Relaxed crystal structures

Ba2Mg12Ge7 (P-6), relaxed in HSE06:
{"group": "P-6", "cell": {"a": 11.083, "c": 4.416}, "sites": [["Ba", "1c", "1/3", "2/3", 0], ["Ba", "1f", "2/3", "1/3", 0.5], ["Mg", "3j", 0.4268, 0.0556, 0], ["Mg", "3j", 0.157, 0.2758, 0], ["Mg", "3k", 0.3843, 0.4284, 0.5], ["Mg", "3k", 0.2152, 0.0907, 0.5], ["Ge", "3j", 0.4118, 0.2983, 0], ["Ge", "3k", 0.1149, 0.4069, 0.5], ["Ge", "1a", 0, 0, 0]]}

CsMg5Ge2Sb (P42/mnm), relaxed in HSE06:
{"group": "P4_2/mnm", "cell": {"a": 14.906, "c": 4.556}, "sites": [["Cs", "4f", 0.116, 0.116, 0], ["Sb", "4f", 0.3934, 0.3934, 0], ["Ge", "8i", 0.618, 0.1536, 0], ["Mg", "4g", 0.1923, 0.8077, 0], ["Mg", "8i", 0.4302, 0.2137, 0], ["Mg", "8i", 0.6124, 0.974, 0]]}

CsMg3GeSb (P4/nmm), relaxed in HSE06:
{"group": "P4/nmm", "origin": 2, "cell": {"a": 4.679, "c": 15.824}, "sites": [["Mg", "2a", 0.75, 0.25, 0], ["Mg", "4f", 0.75, 0.25, 0.1992], ["Ge", "2c", 0.25, 0.25, 0.0993], ["Sb", "2c", 0.25, 0.25, 0.6944], ["Cs", "2c", 0.25, 0.25, 0.4114]]}

CsMg3GeBi (P4/nmm), relaxed in HSE06:
{"group": "P4/nmm", "origin": 2, "cell": {"a": 4.715, "c": 16.06}, "sites": [["Mg", "2a", 0.75, 0.25, 0], ["Mg", "4f", 0.75, 0.25, 0.1961], ["Ge", "2c", 0.25, 0.25, 0.0976], ["Bi", "2c", 0.25, 0.25, 0.6944], ["Cs", "2c", 0.25, 0.25, 0.4096]]}

Mg7Ge2Bi2 (Fd-3m), relaxed in HSE06:
{"group": "Fd-3m", "origin": 2, "cell": {"a": 13.112}, "sites": [["Bi", "16c", 0, 0, 0], ["Ge", "16d", 0.5, 0.5, 0.5], ["Mg", "48f", 0.3774, 0.125, 0.125], ["Mg", "8b", 0.375, 0.375, 0.375]]}

Mg7Ge2Bi2 (P-4m2), relaxed in HSE06:
{"group": "P-4m2", "cell": {"a": 4.608, "c": 13.379}, "sites": [["Mg", "1a", 0, 0, 0], ["Bi", "2g", 0, 0.5, 0.1307], ["Mg", "2e", 0, 0, 0.2661], ["Mg", "2f", 0.5, 0.5, 0.2601], ["Ge", "2g", 0, 0.5, 0.6179], ["Mg", "1c", 0.5, 0.5, 0.5], ["Mg", "1d", 0, 0, 0.5]]}

Mg7Ge2Bi2 (P-4m2), relaxed in HSE06:
{"group": "P-4m2", "cell": {"a": 9.258, "c": 13.253}, "sites": [["Bi", "4h", 0.2486, 0.2486, 0], ["Bi", "2e", 0, 0, 0.2549], ["Bi", "2g", 0, 0.5, 0.7453], ["Ge", "2g", 0, 0.5, 0.2524], ["Ge", "2f", 0.5, 0.5, 0.255], ["Ge", "4i", 0.2526, 0.2526, 0.5], ["Mg", "4j", 0.2522, 0, 0.8712], ["Mg", "4j", 0.2518, 0, 0.3808], ["Mg", "4j", 0.2594, 0, 0.6176], ["Mg", "4k", 0.2561, 0.5, 0.1352], ["Mg", "4k", 0.2492, 0.5, 0.8709], ["Mg", "4k", 0.2533, 0.5, 0.3768], ["Mg", "4k", 0.2579, 0.5, 0.6187]]}

Mg49Ge17Bi6Sb4 (F-43m), relaxed in HSE06:
{"group": "F-43m", "cell": {"a": 19.491}, "sites": [["Bi", "24f", 0.166, 0, 0], ["Sb", "16e", 0.1633, 0.1633, 0.1633], ["Ge", "16e", 0.8325, 0.8325, 0.8325], ["Ge", "4b", 0.5, 0.5, 0.5], ["Ge", "48h", 0.1666, 0.1666, 0.4997], ["Mg", "16e", 0.9142, 0.9142, 0.9142], ["Mg", "16e", 0.4168, 0.4168, 0.4168], ["Mg", "16e", 0.5824, 0.5824, 0.5824], ["Mg", "4d", 0.75, 0.75, 0.75], ["Mg", "48h", 0.0825, 0.0825, 0.2522], ["Mg", "48h", 0.0857, 0.0857, 0.7456], ["Mg", "24g", 0.0869, 0.25, 0.25], ["Mg", "24g", 0.9182, 0.25, 0.25]]}

Mg49Ge17Bi6Sb4 (F-43m), relaxed in r2SCAN:
{"group": "F-43m", "cell": {"a": 19.465}, "sites": [["Bi", "24f", 0.1659, 0, 0], ["Sb", "16e", 0.1646, 0.1646, 0.1646], ["Ge", "16e", 0.8325, 0.8325, 0.8325], ["Ge", "4b", 0.5, 0.5, 0.5], ["Ge", "48h", 0.1665, 0.1665, 0.4998], ["Mg", "16e", 0.9143, 0.9143, 0.9143], ["Mg", "16e", 0.4167, 0.4167, 0.4167], ["Mg", "16e", 0.5824, 0.5824, 0.5824], ["Mg", "4d", 0.75, 0.75, 0.75], ["Mg", "48h", 0.0827, 0.0827, 0.2521], ["Mg", "48h", 0.0857, 0.0857, 0.7457], ["Mg", "24g", 0.0854, 0.25, 0.25], ["Mg", "24g", 0.9179, 0.25, 0.25]]}

Mg7Ge2Bi2 (R-3m), relaxed in HSE06:
{"group": "R-3m", "cell": {"a": 4.578, "c": 44.317}, "sites": [["Mg", "3a", 0, 0, 0], ["Bi", "6c", 0, 0, 0.3706], ["Ge", "6c", 0, 0, 0.208], ["Mg", "6c", 0, 0, 0.2704], ["Mg", "6c", 0, 0, 0.4383], ["Mg", "6c", 0, 0, 0.1459]]}
